Relaxed structures: amorphous Ge80Hf20 oxide

A learned potential made each cell by melting and quenching, and DFT then relaxed it at 0 K.

A cell of the glass, with its volume free (Ge27Hf7O68), relaxed in r2SCAN+rVV10:
102
Lattice="11.4896 0 0 0 11.4896 0 0 0 11.4896" pbc="T T T"
O 6.037 5.143 0.003
Hf 4.136 4.516 0.076
Hf 0.103 4.458 0.169
O 2.043 3.841 0.306
Ge 6.515 8.361 0.408
O 1.142 1.118 0.553
Ge 8.874 2.243 0.661
O 10.394 2.982 0.781
Hf 7.596 5.647 0.954
O 3.804 10.505 1.046
O 6.635 9.902 1.209
Ge 5.417 11.18 1.243
O 7.807 3.514 1.384
O 0.263 5.909 1.513
O 8.561 0.808 1.596
Hf 2.098 2.341 1.732
O 4.149 2.621 1.727
O 9.301 7.209 1.701
O 2.932 7.879 1.684
O 6.461 7.268 1.813
O 3.961 5.174 1.987
Ge 2.905 9.548 2.213
O 9.759 9.868 2.206
O 1.222 9.989 2.463
O 0.702 3.358 2.697
O 5.599 0.494 2.789
Ge 3.271 6.511 2.754
Ge 9.404 11.444 2.857
Ge 9.669 8.332 3.016
O 2.375 0.924 3.09
O 7.612 5.41 3.069
Ge 4.994 2.091 3.181
Ge 7.817 3.674 3.198
Ge 0.274 6.209 3.232
O 10.967 0.668 3.257
Ge 1.07 11.378 3.524
O 9.27 2.846 3.663
O 11.2 7.815 3.661
O 6.346 3.034 3.78
O 1.921 6.145 3.804
O 3.609 9.798 3.806
Ge 10.954 3.379 3.916
O 4.484 7.09 3.91
Hf 6.683 7.228 4.059
O 8.385 8.176 4.135
O 10.753 5.108 4.172
O 8.296 11.287 4.185
O 4.06 2.27 4.663
Ge 4.187 8.591 4.933
O 5.888 8.766 5.141
O 11.481 2.538 5.331
O 1.115 11.269 5.281
O 6.702 6.098 5.649
Ge 8.4 0.318 5.849
O 7.765 1.927 6.005
O 2.931 8.127 6.014
Ge 0.084 0.941 6.08
O 3.054 4.455 6.079
Ge 4.228 3.111 6.171
O 10.06 0.15 6.386
O 5.733 3.827 6.802
O 7.509 10.742 6.904
Ge 6.324 5.533 7.221
O 3.864 1.939 7.411
O 0.289 4.466 7.375
Ge 2.008 4.82 7.428
O 1.016 9.392 7.547
O 0.671 1.554 7.62
Hf 7.639 2.885 7.724
Ge 2.452 8.428 7.706
O 9.566 2.774 8.044
O 2.152 6.516 8.032
O 7.651 4.867 8.096
Ge 11.258 2.98 8.191
O 5.136 6.356 8.222
O 6.929 8.363 8.245
O 4.03 8.947 8.329
Ge 7.95 9.79 8.297
O 9.607 9.326 8.376
O 6.524 1.577 8.691
O 2.495 3.915 8.828
Ge 5.363 7.981 8.915
Ge 3.482 2.447 9.054
Hf 11.378 9.455 9.217
O 2.579 1.093 9.684
O 1.718 8.325 9.663
O 7.497 10.601 9.819
O 0.163 2.761 9.928
Ge 1.899 6.608 9.913
O 0.006 11.273 9.875
Ge 6.97 0.757 10.138
O 0.446 5.717 10.145
O 4.57 3.058 10.234
Ge 0.954 1.157 10.325
O 8.307 1.854 10.565
O 3.356 6.095 10.648
O 5.294 8.271 10.66
O 10.764 8.351 10.821
O 7.885 7.507 11.095
O 5.744 0.743 11.381
O 9.475 5.472 11.353
Ge 9.678 7.237 11.442

A cell of the glass, with its volume free (Ge27Hf7O68), relaxed in r2SCAN+rVV10:
102
Lattice="11.6656 0 0 0 11.6656 0 0 0 11.6656" pbc="T T T"
Hf 9.647 10.524 0.083
Ge 0.531 8.723 0.446
Ge 6.297 9.498 0.374
O 0.161 10.416 0.826
O 5.077 10.645 0.835
O 3.829 1.192 0.944
O 0.081 4.06 0.939
O 4.434 6.657 0.926
Ge 6.169 6.541 0.982
O 0.853 1.337 1.065
O 8.678 6.335 1.134
O 11.382 7.31 1.144
Ge 2.423 2.156 1.194
O 10.049 0.463 1.354
Hf 10.466 2.651 1.362
O 2.108 8.283 1.412
O 6.637 8.178 1.46
O 9.452 9.218 1.723
Ge 9.786 7.551 1.856
Ge 0.008 0.078 2.049
O 2.006 5.508 2.22
O 9.174 3.754 2.325
O 6.64 5.44 2.345
Ge 8.502 5.32 2.639
Ge 1.886 7.175 2.778
O 2.41 2.707 2.861
O 11.203 1.625 3.228
O 4.362 4.625 3.309
Ge 2.645 4.359 3.352
O 9.582 6.621 3.432
O 0.665 10.789 3.355
O 0.466 7.377 3.716
O 3.257 7.458 3.826
Ge 5.859 5.017 4.164
O 7.695 4.684 4.29
O 5.812 6.705 4.73
O 1.586 4.686 4.761
Ge 10.769 1.648 4.918
Ge 0.11 10.385 4.945
O 10.606 9.074 5.002
O 9.119 2.19 5.092
O 10.292 4.694 5.124
Ge 4.206 7.161 5.247
Hf 11.16 6.565 5.257
Ge 8.813 3.879 5.451
O 5.499 3.943 5.557
O 10.853 0.043 5.691
O 1.591 10.228 5.833
O 0.346 2.324 5.926
O 7.986 9.666 6.143
Ge 1.179 3.797 6.244
O 3.902 8.623 6.17
O 3.702 5.931 6.395
O 9.643 7.164 6.432
O 0.966 7.52 6.393
Ge 9.519 8.886 6.427
Ge 2.183 8.729 6.536
O 6.023 0.078 6.979
O 8.011 3.918 6.991
O 2.604 3.352 7.097
Hf 4.341 4.23 7.075
O 0.227 5.052 7.054
Ge 7.518 10.909 7.326
O 8.765 0.385 7.497
O 10.411 9.634 7.775
O 5.373 2.406 7.9
O 3.18 0.591 8.032
Ge 6.907 3.278 8.172
Hf 10.579 0.208 8.325
Ge 4.937 0.564 8.295
O 2.173 9.088 8.288
O 6.125 7.495 8.39
O 10.619 2.18 8.491
O 5.868 4.763 8.506
O 4.491 10.244 8.561
Ge 11.38 5.248 8.76
O 7.247 9.975 8.807
Ge 2.542 10.828 8.902
O 0.746 11.003 8.861
O 11.519 6.937 8.988
Ge 5.75 9.109 8.994
O 9.745 4.743 9.141
Hf 0.139 8.836 9.122
O 7.822 2.687 9.481
Ge 5.699 6.223 9.544
Ge 9.571 3.035 9.585
O 0.709 4.173 9.72
O 3.98 6.377 9.705
O 5.322 0.716 10.052
O 9.911 11.528 10.064
O 2.861 11.032 10.64
O 1.59 8.661 10.667
O 5.344 8.677 10.697
O 10.739 9.003 10.808
O 6.633 5.97 11.007
O 9.785 2.643 11.236
O 1.754 6.104 11.303
Hf 3.177 7.366 11.251
Ge 4.301 0.074 11.355
Ge 1.23 4.481 11.38
O 7.694 10.307 11.502
O 2.577 3.378 11.629

A cell of the glass, with its volume free (Ge27Hf6O66), relaxed in r2SCAN+rVV10:
99
Lattice="11.4081 0 0 0 11.4081 0 0 0 11.4081" pbc="T T T"
Ge 7.583 4.55 0.043
O 1.155 3.388 0.192
Ge 0.091 1.996 0.35
O 0.215 7.603 0.381
O 5.921 4.194 0.474
Ge 10.177 8.705 0.75
Ge 4.89 5.587 0.88
O 0.998 0.671 1.047
O 8.963 7.511 1.138
O 10.202 2.701 1.26
O 6.18 0.942 1.401
O 3.268 5.28 1.369
O 8.438 4.834 1.516
O 3.363 10.928 1.544
Hf 1.446 6.144 1.616
O 10.374 9.849 2.005
O 5.972 6.395 2.073
O 11.01 5.731 2.234
Ge 9.299 6.168 2.236
O 1.955 7.859 2.335
Ge 2.039 0.343 2.385
Ge 9.796 2.41 2.932
Ge 6.629 1.544 2.951
O 8.061 2.509 3.015
O 10.671 0.97 3.295
O 2.506 1.77 3.283
O 5.281 2.557 3.395
O 1.286 10.547 3.455
O 1.591 5.127 3.723
Ge 1.628 8.803 3.745
O 3.952 6.315 3.78
O 8.771 6.553 3.837
Ge 5.658 6.662 3.772
Hf 10.398 10.529 3.924
O 10.24 3.695 4.019
O 6.871 0.218 4.065
O 5.97 8.368 4.131
O 11.357 8.455 4.204
Ge 3.844 2.241 4.329
O 8.799 9.291 4.438
Ge 0.144 4.584 4.687
O 3.075 8.68 4.704
Ge 3.025 5.306 4.834
O 6.128 5.63 5.142
O 3.665 3.743 5.195
Ge 7.222 8.99 5.162
Hf 9.876 7.514 5.291
O 9.219 0.666 5.441
O 10.979 5.942 5.546
O 4.016 1.01 5.563
Ge 7.514 0.45 5.732
O 11.01 10.386 5.83
O 1.039 3.681 5.901
O 7.749 7.616 6.19
O 2.68 6.266 6.265
Ge 2.913 8.026 6.345
O 6.919 10.274 6.301
O 6.6 1.701 6.545
Ge 6.875 6.109 6.65
O 1.523 8.977 6.694
Ge 10.425 0.212 6.92
Ge 4.951 1.278 7.029
O 0.375 1.331 7.064
O 8.174 5.153 7.219
O 10.183 8.045 7.198
Ge 0.434 3.023 7.414
O 4.194 8.456 7.404
Ge 0.157 8.914 7.757
O 10.265 3.486 7.905
O 9.027 0.354 8.008
O 4.246 2.539 8.013
O 5.743 6.148 8
O 4.936 11.302 8.053
O 11.172 10.493 8.395
O 1.532 3.613 8.657
Hf 9.11 4.67 8.881
Hf 4.733 9.59 8.917
O 0.985 7.949 9.008
O 6.321 8.499 9.402
Ge 6.133 6.795 9.614
O 10.39 5.904 9.696
Ge 4.326 2.38 9.759
Hf 9.748 11.216 9.801
O 5.994 2.027 10.14
O 3.127 9.767 10.131
Ge 1.973 4.125 10.249
O 7.56 5.892 10.175
Ge 0.288 6.905 10.152
O 10.916 1.309 10.295
O 3.707 3.936 10.305
O 8.437 3.499 10.363
O 3.229 1.253 10.583
O 9.971 9.379 10.586
O 8.112 0.189 10.829
O 1.588 5.804 10.757
O 4.874 6.601 10.826
O 5.342 10.786 10.821
Ge 6.522 0.674 11.134
Ge 3.589 11.047 11.214

A cell of the glass, with its volume free (Ge27Hf7O68), relaxed in r2SCAN+rVV10:
102
Lattice="11.2701 0 0 0 11.2701 0 0 0 11.2701" pbc="T T T"
O 8.875 8.787 0.016
Ge 10.087 5.008 0.175
Hf 2.043 9.52 0.189
Ge 10.461 8.193 0.273
O 4.072 10.078 0.437
Ge 5.368 0.001 0.494
O 10.447 6.581 0.93
O 9.829 3.666 1.221
O 0.104 9.335 1.222
O 4.555 7.228 1.26
O 1.211 2.924 1.43
Ge 2.695 3.951 1.393
O 7.494 5.735 1.602
O 8.594 11.259 1.664
Hf 8.791 2.064 1.84
O 5.899 0.512 2.035
O 2.21 8.415 2.024
O 3.587 2.543 2.12
O 1.841 11.209 2.249
O 2.451 5.445 2.297
Ge 2.039 1.667 2.421
Ge 3.251 7.024 2.381
O 7.428 3.08 2.795
Ge 6.86 4.708 2.844
O 8.12 8.441 2.999
Ge 8.628 10.202 3.064
O 10.131 1.652 3.249
Hf 0.803 9.64 3.197
O 5.222 4.94 3.26
Ge 5.851 0.126 3.741
O 10.229 10.026 3.658
O 4.711 10.108 3.968
O 1.541 2.094 4.083
O 3.686 7.222 4.066
O 8 5.457 4.165
O 7.487 10.925 4.208
O 5.517 1.704 4.402
Ge 7.802 7.392 4.359
Ge 11.084 2.42 4.452
O 1.036 8.154 4.539
O 10.433 4.057 4.665
O 6.118 7.272 4.691
Hf 4.562 5.552 5.113
O 1.169 10.602 5.134
Ge 8.846 4.277 5.348
Hf 4.599 8.676 5.331
O 8.05 2.727 5.539
O 2.734 4.892 5.559
Ge 6.303 2.524 5.737
O 8.945 7.596 5.68
O 5.678 4.125 5.935
O 3.29 0.431 5.976
O 0.017 1.731 6.042
Ge 1.28 9.023 6.023
Ge 1.53 0.793 6.149
O 6.065 9.455 6.404
O 4.512 6.913 6.627
O 2.93 8.879 6.647
O 8.859 5.03 6.905
O 5.771 1.461 7.039
O 2.749 2.552 7.054
Ge 2.282 4.25 7.087
Ge 8.704 6.739 7.227
O 11.252 9.091 7.199
Ge 4.066 1.336 7.282
O 0.604 4.206 7.598
O 1.149 0.236 7.806
O 7.089 7.061 7.763
Ge 6.514 8.73 7.903
O 1.463 6.992 8.006
O 3.17 5.135 8.338
Hf 3.417 7.324 8.276
O 9.814 7.091 8.523
Ge 0.085 7.889 8.469
O 7.833 9.608 8.647
O 3.699 0.602 8.827
O 7.395 2.254 8.783
O 5.019 8.736 8.815
O 4.914 3.266 8.987
O 10.187 2.527 9.145
Ge 1.984 0.837 9.211
Ge 0.338 3.523 9.199
O 1.69 2.517 9.644
Ge 8.777 1.77 9.73
O 4.605 6.414 9.742
Ge 4.253 4.692 9.778
O 9.185 0.111 10.097
Ge 6.236 2.684 10.082
O 0.27 8.482 10.14
O 2.939 8.303 10.191
O 0.176 4.825 10.348
Ge 8.119 10.008 10.322
O 8.672 5.193 10.391
O 1.566 11.187 10.596
O 6.787 7.338 10.723
O 5.241 1.45 10.85
O 6.018 4.381 10.863
Hf 4.998 8.218 10.873
O 6.474 10.045 11.026
O 3.139 4.446 11.079
Ge 7.187 5.734 11.142
O 7.863 2.259 11.209

A cell of the glass, with its volume free (Ge27Hf7O68), relaxed in r2SCAN+rVV10:
102
Lattice="11.566 0 0 0 11.566 0 0 0 11.566" pbc="T T T"
O 6.68 0.453 0.081
Ge 5.216 5.624 0.095
Ge 10.512 3.107 0.182
O 8.025 9.042 0.206
Ge 8.164 10.812 0.337
O 9.9 11.229 0.361
O 4.864 2.694 0.613
O 3.429 9.333 0.623
Hf 3.038 11.259 1.234
Ge 5.78 1.396 1.36
O 2.157 6.893 1.63
O 4.889 5.137 1.724
O 8.228 5.089 1.725
O 10.106 2.759 1.825
Ge 3.256 8.25 1.946
O 1.861 1.107 2.012
O 1.689 3.966 2.046
O 7.795 10.957 2.034
O 4.69 0.295 2.144
O 7.028 2.109 2.34
Hf 8.453 3.393 2.687
Ge 1.798 5.562 2.744
O 4.642 7.697 2.904
O 2.455 9.605 2.905
Ge 1.809 2.495 3.025
Ge 4.717 5.956 3.261
O 0.208 5.781 3.45
O 3.108 5.634 3.931
Hf 8.264 11.164 3.88
O 10.062 0.283 4.002
O 11.544 8.641 3.98
O 0.439 2.374 4.135
O 3.201 2.773 4.079
O 5.958 5.181 4.223
O 9.281 6.843 4.294
Ge 11.023 7.013 4.416
Ge 1.44 9.551 4.37
O 8.808 3.31 4.56
O 8.163 9.386 4.55
O 1.167 11.219 4.695
Ge 11.468 0.856 4.818
O 7.277 0.718 5.173
Ge 8.267 7.873 5.331
O 6.642 7.346 5.662
O 2.355 8.817 5.659
Ge 3.091 2.943 5.816
Ge 6.35 5.627 5.915
O 11.405 6.738 6.106
Ge 9.005 3.723 6.229
O 4.741 2.443 6.289
O 11.039 1.08 6.522
O 2.124 1.628 6.464
O 10.641 4.147 6.49
O 2.353 4.373 6.539
O 7.883 5.046 6.53
Ge 7.747 0.878 6.82
O 5.041 5.241 6.93
O 9.019 8.102 6.89
O 8.661 10.962 7.217
O 8.5 2.386 7.26
Ge 1.839 8.409 7.301
Hf 0.537 5.1 7.432
O 2.086 6.684 7.451
O 0.152 8.95 7.533
Ge 0.787 1.554 7.586
Ge 10.539 7.649 7.583
O 6.353 0.783 7.882
Ge 4.794 1.932 7.969
Hf 3.57 5.402 8.263
O 4.055 0.383 8.484
O 0.436 3.062 8.487
O 2.645 9.287 8.532
O 3.736 3.269 8.622
O 10.867 6.27 8.555
O 1.333 0.485 8.807
Ge 9.171 10.499 8.81
O 4.348 7.071 8.915
O 1.736 5.004 9.222
O 10.576 11.39 9.246
O 9.581 8.806 9.274
O 7.008 7.76 9.396
Hf 2.703 10.922 9.578
O 5.529 2.131 9.718
Hf 5.794 0.017 9.825
O 5.062 9.743 9.782
Ge 5.338 8.038 9.902
O 7.839 10.917 9.916
Ge 1.218 3.559 10.092
Ge 8.402 8.027 10.403
O 4.124 4.812 10.532
Ge 4.16 2.99 10.551
O 2.451 2.554 10.821
Ge 11.251 0.061 10.862
O 11.364 1.816 10.92
O 6.691 5.069 10.912
O 9.013 3.633 10.979
O 9.148 6.569 10.984
O 3.951 0.166 11.057
O 1.275 10.946 11.23
O 0.13 4.305 11.263
Ge 8.304 5.144 11.543
O 5.153 7.368 11.55

A cell of the glass, with its volume free (Ge27Hf7O68), relaxed in r2SCAN+rVV10:
102
Lattice="11.3366 0 0 0 11.3366 0 0 0 11.3366" pbc="T T T"
O 7.717 0.421 0.012
Ge 1.577 4.901 0.047
O 7.416 5.835 0.047
Hf 7.062 3.91 0.121
Hf 2.932 10.409 0.092
Ge 9.417 0.036 0.259
Ge 6.034 0.474 0.432
O 2.819 3.698 0.396
O 3.397 1.223 0.519
O 0.239 3.833 0.59
O 0.993 8.793 0.622
O 9.246 7.687 0.86
O 2.24 6.116 1.134
Ge 10.189 6.248 1.516
Ge 1.466 7.529 1.799
O 9.705 11.241 1.973
O 5.591 0.505 2.149
O 6.844 4.022 2.071
O 2.725 10.688 2.051
O 9.411 4.897 2.243
Hf 3.469 1.317 2.615
O 0.011 6.921 2.621
O 4.155 3.174 2.8
O 7.322 9.512 2.863
O 2.392 8.211 3.07
Ge 7.963 4.638 3.241
Ge 8.826 10.324 3.158
O 3.981 6.175 3.388
O 4.752 9.024 3.408
Ge 2.921 9.846 3.648
O 9.985 9.135 3.69
O 1.932 1.76 3.753
Ge 3.751 4.483 3.849
Hf 6.011 10.664 3.859
O 7.766 6.232 4.003
O 8.054 0.35 4.113
O 4.017 11.301 4.123
O 8.124 3.413 4.447
Ge 4.407 7.56 4.352
O 1.407 10.4 4.383
O 2.118 4.359 4.543
O 10.781 2.508 4.57
Ge 1.155 2.857 4.834
Ge 11.284 9.554 4.785
O 5.178 4.522 4.93
Hf 9.045 1.842 5.163
O 3.279 8.585 5.373
O 0.418 8.002 5.48
Ge 7.291 6.748 5.6
O 5.658 7.345 5.558
O 10.444 10.935 5.553
O 6.131 10.324 5.804
O 4.077 2.401 6.352
Ge 5.242 3.68 6.42
O 8.262 7.987 6.401
Ge 1.893 8.232 6.434
O 1.053 2.918 6.638
O 6.792 2.88 6.75
O 7.39 5.535 6.844
O 8.724 0.947 6.964
O 9.487 3.455 6.997
O 2.704 0.439 7.323
O 2.369 6.823 7.337
O 1.257 9.583 7.309
Ge 9.987 11.144 7.25
Ge 5.646 10.329 7.446
Ge 7.902 4.013 7.502
Ge 11.173 3.669 7.637
O 11.265 5.411 7.633
O 4.708 4.736 7.716
Ge 3.974 1.471 7.842
O 9.732 9.596 7.987
O 11.296 0.549 8.121
O 5.499 0.633 8.078
Ge 8.341 8.57 8.061
O 4.356 9.427 8.192
Ge 1.474 11.01 8.258
Ge 1.168 6.292 8.52
O 6.906 9.509 8.484
O 7.224 4.294 9.115
Ge 5.595 5.199 9.126
O 0.449 7.752 9.094
O 3.55 2.398 9.242
O 11.23 3.146 9.274
O 5.728 6.894 9.279
O 8.783 7.585 9.499
O 1.959 5.287 9.695
Hf 5.159 8.703 9.932
O 1.756 10.821 9.938
O 5.109 4.379 10.6
Hf 10.839 8.281 10.693
O 9.819 9.963 10.706
Ge 3.979 2.726 10.911
Ge 10.54 2.907 10.866
O 4.989 10.71 10.872
O 3.543 8.594 10.984
O 10.634 1.193 11.135
O 8.862 3.272 11.062
Ge 7.845 7.452 11.077
O 6.71 8.698 11.245
O 5.739 2.172 11.254
O 11.078 6.251 11.299
